Relaxed surfaces of RhScGa2O6 (R-3m)

Miller indices refer to the conventional cell with roughly a = 3.2 Å, c = 35.7 Å. A slab's termination, or an adsorbate's site, needn't be the most stable one. Unless it was free, the lattice is the bulk crystal's, which may come from another functional.

A (0001) slab (2 Ga, 6 O, 1 Rh and 1 Sc atoms), relaxed in r2SCAN with the first 4 atoms held:
10
Lattice="3.2112 0 0 -1.6056 2.7809 0 0 0 24.9538" pbc="T T F"
Ga 1.606 0.927 11.374
O 0 1.854 11.37
O 1.606 0.927 13.389
Sc 0 0 14.437
O 0 0 7.584
Rh 0 1.854 8.426
O 1.606 0.927 9.409
O 0 1.854 15.542
Ga 0 1.854 17.469
O 1.606 0.927 17.905

A (01-12) slab (8 Ga, 24 O, 4 Rh and 4 Sc atoms), relaxed in r2SCAN with the first 14 atoms held:
40
Lattice="3.2112 0 0 0 12.2037 0 0 0 27.7426" pbc="T T F"
O 0 8.429 12.047
Sc 1.606 5.257 12.497
Rh 0 11.359 12.497
O 0 2.085 12.947
O 0 6.152 13.572
O 1.606 12.163 13.558
Ga 1.606 1.948 13.864
Ga 0 8.143 13.879
O 1.606 3.939 14.17
O 0 10.132 14.184
O 1.606 8.006 14.795
Sc 0 4.834 15.246
Rh 1.606 10.936 15.246
O 1.606 1.663 15.696
O 1.606 5.206 8.617
O 0 2.569 8.949
Ga 1.606 3.471 9.061
O 0 10.418 9.249
Sc 0 6.289 9.433
O 1.606 7.589 9.721
Rh 1.606 11.462 9.791
O 0 0.315 10.779
Ga 0 2.144 11.036
O 1.606 3.109 10.997
Ga 1.606 8.764 11.052
O 0 5.388 11.174
O 1.606 10.569 11.534
O 0 11.726 16.209
O 1.606 4.703 16.568
Ga 0 1.327 16.691
O 0 6.983 16.746
Ga 1.606 7.947 16.707
O 1.606 9.776 16.963
O 0 2.502 18.021
Rh 0 10.833 17.951
Sc 1.606 3.803 18.31
O 1.606 11.877 18.493
Ga 0 6.62 18.682
O 1.606 7.523 18.794
O 0 4.885 19.125

A (10-11) slab (8 Ga, 24 O, 4 Rh and 4 Sc atoms), relaxed in r2SCAN with the first 16 atoms held:
40
Lattice="3.2112 0 0 -1.6056 12.0976 0 0 0 27.0692" pbc="T T F"
O 0 9.355 11.301
O 0 5.252 11.616
Ga 0 3.244 11.771
O 0 1.237 11.925
Sc 1.606 6.368 12.46
O 0 11.5 12.996
Ga 0 9.493 13.15
O 0 7.485 13.304
O 0 3.382 13.619
Rh 0 0.426 13.847
O 1.606 9.568 14.074
O 1.606 5.465 14.389
Ga 1.606 3.457 14.543
O 1.606 1.45 14.698
Sc 0 6.582 15.233
O 1.606 11.713 15.768
O 1.606 0.292 7.058
Rh 0 0.729 8.069
O 0 2.771 8.061
Ga 1.606 3.131 8.941
O 1.606 5.074 8.922
O 1.606 1.137 9.295
Sc 0 6.044 9.647
O 1.606 7.448 10.171
O 1.606 11.212 10.153
Ga 1.606 9.365 10.416
O 1.606 3.24 10.878
Rh 1.606 0.185 11.048
Ga 1.606 9.857 15.948
O 0 8.866 16.135
O 1.606 3.651 16.405
O 1.606 6.66 16.575
Rh 1.606 0.603 16.664
Ga 0 3.299 17.381
O 0 1.495 17.568
O 1.606 9.783 18.021
Ga 0 8.858 18.108
Sc 1.606 6.04 18.436
O 0 4.685 18.535
O 0 7.291 18.978

A (1 0 -1 16) slab (12 Ga, 36 O, 6 Rh and 6 Sc atoms), relaxed in r2SCAN with the first 22 atoms held:
60
Lattice="3.2112 0 0 0 19.1173 0 0 0 24.7635" pbc="T T F"
O 1.606 15.089 10.295
O 0 6.185 10.959
O 0 3.48 11.348
O 0 13.097 11.276
Rh 1.606 2.158 11.504
Ga 1.606 6.907 11.541
Sc 1.606 11.716 11.504
Ga 1.606 16.525 11.468
O 0 0.835 11.661
O 0 10.336 11.733
O 0 17.247 12.05
O 1.606 8.343 12.714
O 1.606 15.254 13.031
O 1.606 5.637 13.102
Ga 0 18.683 13.222
Rh 0 4.315 13.259
Ga 0 9.064 13.296
Sc 0 13.874 13.259
O 1.606 2.993 13.416
O 1.606 12.493 13.487
O 1.606 0.287 13.804
O 0 10.5 14.469
O 0 2.472 7.306
O 0 8.879 7.833
Sc 1.606 7.535 8.006
O 0 18.329 7.955
Ga 1.606 2.551 8.063
Ga 1.606 12.089 8.057
Rh 1.606 17.105 8.128
O 0 6.261 8.177
O 0 13.08 8.285
O 0 15.877 8.252
O 1.606 4.117 9.156
Ga 0 4.939 9.514
O 1.606 10.961 9.502
O 1.606 1.318 9.577
Ga 0 14.466 9.601
Sc 0 9.51 9.715
Rh 0 0.051 9.764
O 1.606 8.199 9.99
O 1.606 17.872 9.95
O 0 7.718 14.813
O 0 17.391 14.773
Rh 1.606 6.422 15
Sc 1.606 16.08 15.049
Ga 1.606 1.534 15.25
O 0 5.155 15.186
Ga 1.606 11.124 15.162
O 0 14.629 15.262
O 0 2.355 15.608
O 1.606 9.712 16.512
O 1.606 12.51 16.478
O 1.606 0.212 16.586
Rh 0 8.485 16.635
Ga 0 3.922 16.701
Ga 0 13.501 16.707
O 1.606 7.261 16.808
Sc 0 18.054 16.758
O 1.606 16.711 16.93
O 1.606 4.001 17.458
